Relaxed structures: Pnma TiSi(110) on Fm-3m BaO(100)

3 cells of TiSi(110) on 8 of BaO(100), with [1-10] along [011]; the film is strained by +4.8% and +4.3% in the plane and −1.8% along its normal. The learned potential PET-MAD placed the film on the substrate, for up to three pairs of terminations. DFT then relaxed up to 6 Å on each side of the interface, with the rest of the substrate held and the rest of the film rigid, and the same atoms of each slab alone.

The interface (56 Ba, 56 O, 48 Si and 48 Ti atoms), relaxed in r2SCAN+rVV10:
208
Lattice="7.8013 0 0 0 15.6027 0 0 0 44.8" pbc="T T F"
Ba -0.001 -0.001 7.126
Ba 3.9 -0.001 7.126
Ba -0.001 3.9 7.126
Ba 3.9 3.9 7.126
Ba -0.001 7.8 7.126
Ba 3.9 7.8 7.126
Ba -0.001 11.701 7.126
Ba 3.9 11.701 7.126
O 1.946 1.942 7.264
O 5.846 1.942 7.264
O 1.946 5.843 7.264
O 5.846 5.843 7.264
O 1.946 9.743 7.264
O 5.846 9.743 7.264
O 1.946 13.644 7.264
O 5.846 13.644 7.264
O 3.893 0.004 9.798
O 7.794 0.004 9.798
O 3.893 3.905 9.798
O 7.794 3.905 9.798
O 3.893 7.806 9.798
O 7.794 7.806 9.798
O 3.893 11.706 9.798
O 7.794 11.706 9.798
Ba 1.953 1.954 9.856
Ba 5.854 1.954 9.856
Ba 1.953 5.855 9.856
Ba 5.854 5.855 9.856
Ba 1.953 9.755 9.856
Ba 5.854 9.755 9.856
Ba 1.953 13.656 9.856
Ba 5.854 13.656 9.856
Ba 0 0 12.636
Ba 3.901 0 12.636
O 1.95 1.95 12.636
O 5.851 1.95 12.636
Ba 0 3.901 12.636
Ba 3.901 3.901 12.636
O 1.95 5.851 12.636
O 5.851 5.851 12.636
Ba 0 7.801 12.636
Ba 3.901 7.801 12.636
O 1.95 9.752 12.636
O 5.851 9.752 12.636
Ba 0 11.702 12.636
Ba 3.901 11.702 12.636
O 1.95 13.652 12.636
O 5.851 13.652 12.636
O 0 0 15.394
O 3.901 0 15.394
Ba 1.95 1.95 15.394
Ba 5.851 1.95 15.394
O 0 3.901 15.394
O 3.901 3.901 15.394
Ba 1.95 5.851 15.394
Ba 5.851 5.851 15.394
O 0 7.801 15.394
O 3.901 7.801 15.394
Ba 1.95 9.752 15.394
Ba 5.851 9.752 15.394
O 0 11.702 15.394
O 3.901 11.702 15.394
Ba 1.95 13.652 15.394
Ba 5.851 13.652 15.394
Ba 0 0 18.152
Ba 3.901 0 18.152
O 1.95 1.95 18.152
O 5.851 1.95 18.152
Ba 0 3.901 18.152
Ba 3.901 3.901 18.152
O 1.95 5.851 18.152
O 5.851 5.851 18.152
Ba 0 7.801 18.152
Ba 3.901 7.801 18.152
O 1.95 9.752 18.152
O 5.851 9.752 18.152
Ba 0 11.702 18.152
Ba 3.901 11.702 18.152
O 1.95 13.652 18.152
O 5.851 13.652 18.152
O 3.836 0.013 20.77
Ba 5.736 13.684 20.811
Ba 1.97 1.911 20.94
Ba 5.79 1.955 20.875
Ba 5.909 5.839 20.919
Ba 5.814 9.728 20.86
Ba 1.968 9.782 20.884
O 0.062 11.694 20.882
O 3.851 11.676 20.915
O 0.049 15.58 20.894
O 0.09 3.892 21.032
O 3.811 3.892 21.018
Ba 1.972 5.846 20.998
O 0.098 7.821 21.029
O 3.834 7.791 21.027
Ba 2.031 13.677 21.032
O 5.788 1.983 23.364
O 5.773 5.731 23.403
O 5.842 9.675 23.362
O 5.705 13.681 23.352
Ba 7.551 11.861 23.495
Ba 7.589 15.501 23.508
Ba 7.634 3.824 23.842
Ba 4.066 3.866 23.846
Ba 7.792 8.048 23.823
Ba 4.221 7.682 23.858
Ba 4.096 11.651 23.936
O 2.087 13.709 23.974
O 1.879 5.874 24.245
O 1.816 1.318 24.266
O 1.736 10.452 24.346
Ba 4.22 15.578 24.301
Si 1.961 13.61 25.717
Ti 1.492 1.052 26.067
Ti 1.589 5.943 26.098
Ti 1.454 10.891 26.144
Si 2.376 8.446 26.509
Si 2.371 3.45 26.559
Si 6.806 1.037 26.67
Si 6.867 6.143 26.659
Si 6.777 11.301 26.671
Ti 7.605 13.794 27.195
Ti 7.641 3.456 27.332
Ti 7.626 8.572 27.328
Ti 4.582 2.171 27.721
Ti 4.584 7.321 27.741
Ti 4.573 12.534 27.676
Si 5.359 4.669 27.828
Si 5.335 9.829 27.841
Si 5.355 15.05 27.795
Si 2.036 12.461 28.181
Si 2.042 2.004 28.367
Si 2.019 7.156 28.382
Ti 2.848 15.076 28.556
Ti 2.869 4.707 28.722
Ti 2.834 9.912 28.656
Ti 7.618 0.786 29.166
Ti 7.611 5.973 29.203
Ti 7.658 11.193 29.155
Si 0.648 3.495 29.644
Si 0.65 8.701 29.635
Si 0.666 13.894 29.553
Si 5.078 0.852 29.822
Si 5.09 11.276 29.826
Si 5.088 6.056 29.856
Ti 5.853 3.365 30.228
Ti 5.854 8.567 30.228
Ti 5.877 13.779 30.193
Ti 2.857 12.485 30.688
Ti 2.89 2.103 30.751
Ti 2.9 7.305 30.761
Si 3.676 4.59 31.122
Si 3.667 9.804 31.092
Si 3.65 14.985 31.064
Si 0.303 1.974 31.426
Si 0.307 7.183 31.431
Si 0.306 12.396 31.404
Ti 1.111 4.686 31.791
Ti 1.111 9.887 31.791
Ti 1.111 15.088 31.791
Ti 5.893 0.797 32.283
Ti 5.893 5.998 32.283
Ti 5.893 11.199 32.283
Si 6.679 3.494 32.67
Si 6.679 8.695 32.67
Si 6.679 13.896 32.67
Si 3.346 0.888 32.959
Si 3.346 6.089 32.959
Si 3.346 11.29 32.959
Ti 4.118 3.378 33.316
Ti 4.118 8.579 33.316
Ti 4.118 13.78 33.316
Ti 1.157 2.1 33.844
Ti 1.157 7.301 33.844
Ti 1.157 12.502 33.844
Si 1.935 4.62 34.233
Si 1.935 9.821 34.233
Si 1.935 15.022 34.233
Si 6.397 1.971 34.462
Si 6.397 7.172 34.462
Si 6.397 12.373 34.462
Ti 7.196 4.698 34.882
Ti 7.196 9.899 34.882
Ti 7.196 15.1 34.882
Ti 4.2 0.796 35.379
Ti 4.2 5.997 35.379
Ti 4.2 11.198 35.379
Si 4.974 3.472 35.7
Si 4.974 8.673 35.7
Si 4.974 13.874 35.7
Si 1.679 0.855 36.231
Si 1.679 6.056 36.231
Si 1.679 11.257 36.231
Ti 2.445 3.392 36.391
Ti 2.445 8.593 36.391
Ti 2.445 13.794 36.391
Ti 7.208 2.124 36.801
Ti 7.208 7.325 36.801
Ti 7.208 12.526 36.801
Si 0.203 4.603 37.404
Si 0.203 9.804 37.404
Si 0.203 15.005 37.404
Si 4.689 2.24 37.688
Ti 5.518 4.833 37.677
Si 4.689 7.441 37.688
Ti 5.518 10.034 37.677
Si 4.689 12.642 37.688
Ti 5.518 15.235 37.677

The strained slab of Pnma TiSi(110) alone (48 Si and 48 Ti atoms), relaxed in r2SCAN+rVV10:
96
Lattice="7.8013 0 0 0 15.6027 0 0 0 25.6" pbc="T T F"
Si 2.351 3.242 7.135
Si 2.351 8.443 7.135
Si 2.351 13.644 7.134
Ti 1.5 0.653 7.153
Ti 1.5 5.854 7.153
Ti 1.5 11.055 7.153
Si 6.831 0.906 7.416
Si 6.832 6.107 7.416
Si 6.832 11.308 7.416
Ti 7.649 3.365 8.019
Ti 7.649 8.566 8.019
Ti 7.649 13.767 8.019
Ti 4.587 2.114 8.427
Ti 4.587 7.314 8.427
Ti 4.587 12.515 8.427
Si 5.362 4.636 8.589
Si 5.362 9.837 8.59
Si 5.362 15.038 8.589
Si 2.069 2.019 9.129
Si 2.069 7.22 9.129
Si 2.07 12.421 9.129
Ti 2.843 4.701 9.413
Ti 2.843 9.902 9.413
Ti 2.843 15.103 9.413
Ti 7.656 0.778 9.95
Ti 7.656 5.979 9.95
Ti 7.656 11.18 9.95
Si 0.645 3.495 10.377
Si 0.645 8.696 10.377
Si 0.645 13.896 10.377
Si 5.104 0.862 10.589
Si 5.104 6.062 10.589
Si 5.104 11.263 10.589
Ti 5.871 3.371 10.983
Ti 5.871 8.572 10.983
Ti 5.871 13.773 10.983
Ti 2.913 2.104 11.508
Ti 2.913 7.305 11.508
Ti 2.913 12.506 11.508
Si 3.683 4.601 11.855
Si 3.683 9.802 11.855
Si 3.683 15.003 11.855
Si 0.333 1.987 12.19
Si 0.333 7.188 12.19
Si 0.333 12.389 12.19
Ti 1.135 4.695 12.552
Ti 1.135 9.896 12.552
Ti 1.135 15.097 12.552
Ti 5.918 0.806 13.043
Ti 5.918 6.007 13.043
Ti 5.918 11.208 13.043
Si 6.704 3.502 13.43
Si 6.704 8.703 13.43
Si 6.704 13.904 13.43
Si 3.371 0.897 13.72
Si 3.371 6.098 13.72
Si 3.371 11.299 13.72
Ti 4.143 3.386 14.076
Ti 4.143 8.587 14.076
Ti 4.143 13.788 14.076
Ti 1.182 2.108 14.604
Ti 1.182 7.309 14.604
Ti 1.182 12.51 14.604
Si 1.96 4.629 14.993
Si 1.96 9.83 14.993
Si 1.96 15.03 14.993
Si 6.422 1.979 15.222
Si 6.422 7.18 15.222
Si 6.422 12.381 15.222
Ti 7.221 4.707 15.643
Ti 7.221 9.907 15.643
Ti 7.221 15.108 15.643
Ti 4.225 0.805 16.14
Ti 4.225 6.006 16.14
Ti 4.225 11.207 16.14
Si 4.999 3.481 16.46
Si 4.999 8.682 16.46
Si 4.999 13.883 16.46
Si 1.704 0.864 16.991
Si 1.704 6.064 16.991
Si 1.704 11.265 16.991
Ti 2.47 3.4 17.151
Ti 2.47 8.601 17.151
Ti 2.47 13.802 17.151
Ti 7.232 2.133 17.561
Ti 7.232 7.333 17.561
Ti 7.232 12.534 17.561
Si 0.228 4.612 18.165
Si 0.228 9.813 18.165
Si 0.228 15.014 18.165
Si 4.713 2.248 18.449
Ti 5.543 4.842 18.437
Si 4.713 7.449 18.449
Ti 5.543 10.043 18.437
Si 4.713 12.65 18.449
Ti 5.543 15.243 18.437

The interface (56 Ba, 56 O, 48 Si and 48 Ti atoms), relaxed in r2SCAN+rVV10:
208
Lattice="7.8013 0 0 0 15.6027 0 0 0 44.8" pbc="T T F"
Ba -0.001 -0.001 6.951
Ba 3.9 -0.001 6.951
Ba -0.001 3.9 6.951
Ba 3.9 3.9 6.951
Ba -0.001 7.8 6.951
Ba 3.9 7.8 6.951
Ba -0.001 11.701 6.951
Ba 3.9 11.701 6.951
O 1.946 1.942 7.089
O 5.846 1.942 7.089
O 1.946 5.843 7.089
O 5.846 5.843 7.089
O 1.946 9.743 7.089
O 5.846 9.743 7.089
O 1.946 13.644 7.089
O 5.846 13.644 7.089
O 3.893 0.004 9.623
O 7.794 0.004 9.623
O 3.893 3.905 9.623
O 7.794 3.905 9.623
O 3.893 7.806 9.623
O 7.794 7.806 9.623
O 3.893 11.706 9.623
O 7.794 11.706 9.623
Ba 1.953 1.954 9.681
Ba 5.854 1.954 9.681
Ba 1.953 5.855 9.681
Ba 5.854 5.855 9.681
Ba 1.953 9.755 9.681
Ba 5.854 9.755 9.681
Ba 1.953 13.656 9.681
Ba 5.854 13.656 9.681
Ba 0 0 12.461
Ba 3.901 0 12.461
O 1.95 1.95 12.461
O 5.851 1.95 12.461
Ba 0 3.901 12.461
Ba 3.901 3.901 12.461
O 1.95 5.851 12.461
O 5.851 5.851 12.461
Ba 0 7.801 12.461
Ba 3.901 7.801 12.461
O 1.95 9.752 12.461
O 5.851 9.752 12.461
Ba 0 11.702 12.461
Ba 3.901 11.702 12.461
O 1.95 13.652 12.461
O 5.851 13.652 12.461
O 0 0 15.219
O 3.901 0 15.219
Ba 1.95 1.95 15.219
Ba 5.851 1.95 15.219
O 0 3.901 15.219
O 3.901 3.901 15.219
Ba 1.95 5.851 15.219
Ba 5.851 5.851 15.219
O 0 7.801 15.219
O 3.901 7.801 15.219
Ba 1.95 9.752 15.219
Ba 5.851 9.752 15.219
O 0 11.702 15.219
O 3.901 11.702 15.219
Ba 1.95 13.652 15.219
Ba 5.851 13.652 15.219
Ba 0 0 17.977
Ba 3.901 0 17.977
O 1.95 1.95 17.977
O 5.851 1.95 17.977
Ba 0 3.901 17.977
Ba 3.901 3.901 17.977
O 1.95 5.851 17.977
O 5.851 5.851 17.977
Ba 0 7.801 17.977
Ba 3.901 7.801 17.977
O 1.95 9.752 17.977
O 5.851 9.752 17.977
Ba 0 11.702 17.977
Ba 3.901 11.702 17.977
O 1.95 13.652 17.977
O 5.851 13.652 17.977
Ba 5.857 9.758 20.627
O 7.776 15.588 20.607
Ba 5.888 1.933 20.742
O 7.719 3.884 20.708
Ba 1.808 5.811 20.669
O 7.737 7.831 20.728
Ba 1.909 9.773 20.665
O 4.012 11.696 20.733
Ba 1.957 13.693 20.718
O 3.966 0.026 20.771
Ba 1.844 1.91 20.779
O 3.979 3.914 20.794
Ba 5.867 5.84 20.811
O 3.982 7.807 20.774
O 7.729 11.691 20.852
Ba 5.91 13.69 20.851
O 1.788 5.954 23.203
O 1.952 9.808 23.163
O 2.066 13.508 23.241
O 1.979 1.968 23.356
Ba 3.49 4.034 23.424
Ba 3.611 7.716 23.391
Ba 3.897 0.083 23.486
Ba 3.814 11.616 23.494
Ba 0.138 7.9 23.734
Ba 0.253 11.721 23.657
O 5.843 13.725 23.942
O 5.977 6.199 24.038
Ba 0.018 3.82 24.064
O 6.228 1.304 24.254
Ba 0.51 15.413 24.291
O 5.948 10.053 24.674
Si 5.336 13.721 25.59
Si 5.163 3.684 25.919
Ti 5.765 6.278 25.923
Si 5.322 8.87 25.858
Ti 5.889 1.323 26.077
Ti 5.926 11.31 26.363
Ti 3.077 2.328 26.805
Si 3.578 5.109 26.783
Ti 3.072 7.597 26.83
Si 3.634 10.277 26.84
Ti 3.151 12.792 26.772
Si 3.827 15.422 26.765
Si 0.53 12.826 27.042
Si 0.505 2.436 27.096
Si 0.484 7.657 27.062
Ti 1.244 4.993 27.735
Ti 1.26 10.196 27.721
Ti 1.372 15.403 27.752
Ti 6.164 14.123 28.031
Ti 6.16 3.732 28.178
Ti 6.153 9.007 28.205
Si 6.864 6.243 28.421
Si 6.939 1.015 28.47
Si 6.98 11.47 28.574
Si 3.552 3.68 28.838
Si 3.616 14.088 28.816
Si 3.555 8.891 28.86
Ti 4.356 1.146 29.141
Ti 4.315 6.364 29.149
Ti 4.367 11.564 29.182
Ti 1.326 2.412 29.644
Ti 1.307 7.637 29.634
Ti 1.355 12.866 29.624
Si 2.123 5.144 30.083
Si 2.13 10.361 30.085
Si 2.17 15.539 30.092
Si 6.582 7.698 30.346
Si 6.594 2.503 30.352
Si 6.588 12.967 30.35
Ti 7.369 5.024 30.734
Ti 7.396 15.437 30.743
Ti 7.371 10.209 30.767
Ti 4.396 3.738 31.232
Ti 4.396 8.939 31.232
Ti 4.396 14.139 31.232
Si 5.17 1.037 31.616
Si 5.17 6.238 31.616
Si 5.17 11.439 31.616
Si 1.799 3.631 31.909
Si 1.799 8.832 31.909
Si 1.799 14.033 31.909
Ti 2.585 1.127 32.294
Ti 2.585 6.327 32.294
Ti 2.585 11.528 32.294
Ti 7.415 2.417 32.771
Ti 7.415 7.617 32.771
Ti 7.415 12.818 32.771
Si 0.405 5.135 33.165
Si 0.405 10.336 33.165
Si 0.405 15.537 33.165
Si 4.862 2.555 33.435
Si 4.862 7.756 33.435
Si 4.862 12.957 33.435
Ti 5.669 5.037 33.873
Ti 5.669 10.238 33.873
Ti 5.669 15.439 33.873
Ti 2.651 3.742 34.325
Ti 2.651 8.943 34.325
Ti 2.651 14.143 34.325
Si 3.44 1.073 34.667
Si 3.44 6.274 34.667
Si 3.44 11.474 34.667
Si 0.067 3.624 35.014
Si 0.067 8.825 35.014
Si 0.067 14.026 35.014
Ti 0.888 1.126 35.396
Ti 0.888 6.327 35.396
Ti 0.888 11.528 35.396
Ti 5.711 2.374 35.789
Ti 5.711 7.575 35.789
Ti 5.711 12.775 35.789
Si 6.493 5.006 36.442
Si 6.493 10.207 36.442
Si 6.493 15.408 36.442
Si 3.274 2.446 36.7
Ti 3.868 4.995 36.741
Si 3.274 7.647 36.7
Ti 3.868 10.195 36.741
Si 3.274 12.848 36.7
Ti 3.868 15.396 36.741
Ti 1.132 3.763 37.256
Ti 1.132 8.964 37.256
Ti 1.132 14.165 37.256
Si 1.732 1.096 37.85
Si 1.732 6.297 37.85
Si 1.732 11.498 37.85

The strained slab of Pnma TiSi(110) alone (48 Si and 48 Ti atoms), relaxed in r2SCAN+rVV10:
96
Lattice="7.8013 0 0 0 15.6027 0 0 0 25.6" pbc="T T F"
Si 5.258 3.69 6.701
Si 5.258 8.892 6.701
Si 5.258 14.092 6.701
Ti 5.889 1.191 7.289
Ti 5.889 6.392 7.29
Ti 5.889 11.592 7.29
Ti 3.137 2.398 7.797
Si 3.723 5.071 7.822
Ti 3.137 7.598 7.797
Si 3.723 10.271 7.822
Ti 3.137 12.8 7.797
Si 3.723 15.472 7.822
Si 0.519 2.439 8.119
Si 0.519 7.64 8.119
Si 0.519 12.841 8.119
Ti 1.305 5.01 8.751
Ti 1.305 10.21 8.751
Ti 1.305 15.411 8.751
Ti 6.131 3.747 9.136
Ti 6.131 8.948 9.136
Ti 6.131 14.149 9.136
Si 6.94 1.037 9.541
Si 6.94 6.238 9.541
Si 6.94 11.439 9.541
Si 3.567 3.695 9.872
Si 3.567 8.896 9.873
Si 3.567 14.097 9.872
Ti 4.344 1.172 10.212
Ti 4.344 6.373 10.212
Ti 4.344 11.574 10.212
Ti 1.338 2.434 10.684
Ti 1.338 7.635 10.684
Ti 1.338 12.836 10.684
Si 2.145 5.153 11.124
Si 2.145 10.354 11.124
Si 2.145 15.554 11.124
Si 6.592 2.541 11.38
Si 6.592 7.742 11.38
Si 6.592 12.943 11.38
Ti 7.381 5.031 11.783
Ti 7.381 10.232 11.783
Ti 7.381 15.433 11.783
Ti 4.403 3.749 12.269
Ti 4.403 8.95 12.269
Ti 4.403 14.15 12.269
Si 5.178 1.048 12.654
Si 5.178 6.249 12.654
Si 5.178 11.45 12.654
Si 1.807 3.642 12.947
Si 1.807 8.843 12.947
Si 1.807 14.043 12.947
Ti 2.592 1.138 13.332
Ti 2.592 6.338 13.332
Ti 2.592 11.539 13.332
Ti 7.423 2.428 13.809
Ti 7.423 7.628 13.809
Ti 7.423 12.829 13.809
Si 0.413 5.146 14.203
Si 0.413 10.347 14.203
Si 0.413 15.548 14.203
Si 4.869 2.566 14.473
Si 4.869 7.767 14.473
Si 4.869 12.967 14.473
Ti 5.677 5.048 14.911
Ti 5.677 10.249 14.911
Ti 5.677 15.45 14.911
Ti 2.659 3.753 15.363
Ti 2.659 8.954 15.363
Ti 2.659 14.155 15.363
Si 3.448 1.084 15.705
Si 3.448 6.285 15.705
Si 3.448 11.485 15.705
Si 0.075 3.635 16.052
Si 0.075 8.836 16.052
Si 0.075 14.037 16.052
Ti 0.895 1.137 16.434
Ti 0.895 6.338 16.434
Ti 0.895 11.539 16.434
Ti 5.719 2.385 16.827
Ti 5.719 7.586 16.827
Ti 5.719 12.787 16.827
Si 6.501 5.017 17.479
Si 6.501 10.218 17.479
Si 6.501 15.419 17.479
Si 3.282 2.457 17.738
Si 3.282 7.658 17.738
Si 3.282 12.859 17.738
Ti 3.876 5.006 17.779
Ti 3.876 10.207 17.779
Ti 3.876 15.407 17.779
Ti 1.14 3.774 18.294
Ti 1.14 8.975 18.294
Ti 1.14 14.176 18.294
Si 1.74 1.107 18.888
Si 1.74 6.308 18.888
Si 1.74 11.509 18.888
